Relaxed structures: P63/mmc Ti3Al(0001) on P63/mmc MoSe2(0001)

1 cell of Ti3Al(0001) on 3 of MoSe2(0001), with [2-1-10] along [1-100]; the film is strained by −0.1% and −0.1% in the plane and +0.2% along its normal. The learned potential PET-MAD placed the film on the substrate, for up to three pairs of terminations. DFT then relaxed up to 6 Å on each side of the interface, with the rest of the substrate held and the rest of the film rigid, and the same atoms of each slab alone.

The interface (5 Al, 12 Mo, 24 Se and 15 Ti atoms), relaxed in r2SCAN+rVV10:
56
Lattice="0 5.733 0 -4.9649 -2.8665 0 0 0 48" pbc="T T F"
Se -4.96 0.955 6.737
Se -1.65 0.955 6.737
Se -3.305 3.822 6.737
Mo -4.962 -0.956 8.391
Mo -3.307 1.91 8.391
Mo -1.652 4.777 8.391
Se -4.963 0.954 10.04
Se -1.653 0.954 10.04
Se -3.308 3.821 10.04
Se -1.655 -0.956 13.325
Se -3.31 1.911 13.325
Se 0 1.911 13.325
Mo -3.31 -1.911 14.984
Mo -1.655 0.955 14.984
Mo 0 3.822 14.984
Se -1.655 -0.956 16.644
Se -3.31 1.911 16.644
Se 0 1.911 16.644
Se -3.31 -1.911 19.888
Se -1.655 0.955 19.888
Se 0 3.822 19.888
Mo -1.655 -0.956 21.547
Mo -3.31 1.911 21.547
Mo 0 1.911 21.547
Se -3.31 -1.911 23.206
Se -1.655 0.955 23.206
Se 0 3.822 23.206
Se -1.655 -0.954 26.36
Se -3.31 1.914 26.44
Se 0 1.913 26.448
Mo -1.664 0.896 28.059
Mo -3.252 3.848 28.059
Mo -0.049 3.861 28.058
Se -1.654 -0.954 29.657
Se -3.31 1.914 29.907
Se -0.001 1.911 29.91
Ti -4.151 -2.325 32.083
Ti -4.192 0.434 32.078
Ti -1.595 1.891 32.082
Al -1.659 -0.956 32.169
Ti -2.483 0.464 34.31
Ti -2.475 3.353 34.313
Ti -0.017 4.779 34.311
Al -0.003 1.911 34.353
Ti -4.159 -2.357 36.653
Al -1.658 -0.953 36.653
Ti -4.155 0.45 36.653
Ti -1.623 1.916 36.653
Al -0.003 1.913 38.94
Ti -2.47 0.459 38.995
Ti -2.472 3.366 38.996
Ti -0.025 4.778 38.997
Ti -4.195 -2.301 41.226
Ti -4.197 0.39 41.225
Ti -1.565 1.911 41.221
Al -1.663 -0.956 41.326

The strained slab of P63/mmc Ti3Al(0001) alone (5 Al and 15 Ti atoms), relaxed in r2SCAN+rVV10:
20
Lattice="0 5.733 0 -4.9649 -2.8665 0 0 0 22.4" pbc="T T F"
Al -1.655 4.772 6.537
Ti -4.164 -2.351 6.644
Ti -4.162 0.428 6.635
Ti -1.605 1.903 6.645
Al -4.963 -0.959 8.902
Ti -2.466 0.449 8.855
Ti -2.468 3.363 8.856
Ti -0.027 4.774 8.855
Ti -4.156 -2.365 11.198
Ti -4.152 0.442 11.198
Ti -1.619 1.908 11.198
Al -1.655 4.772 11.197
Al -4.964 -0.962 13.485
Ti -2.467 0.451 13.54
Ti -2.469 3.358 13.54
Ti -0.022 4.77 13.542
Ti -4.192 -2.309 15.771
Ti -4.193 0.382 15.77
Ti -1.562 1.903 15.765
Al -1.66 4.769 15.871
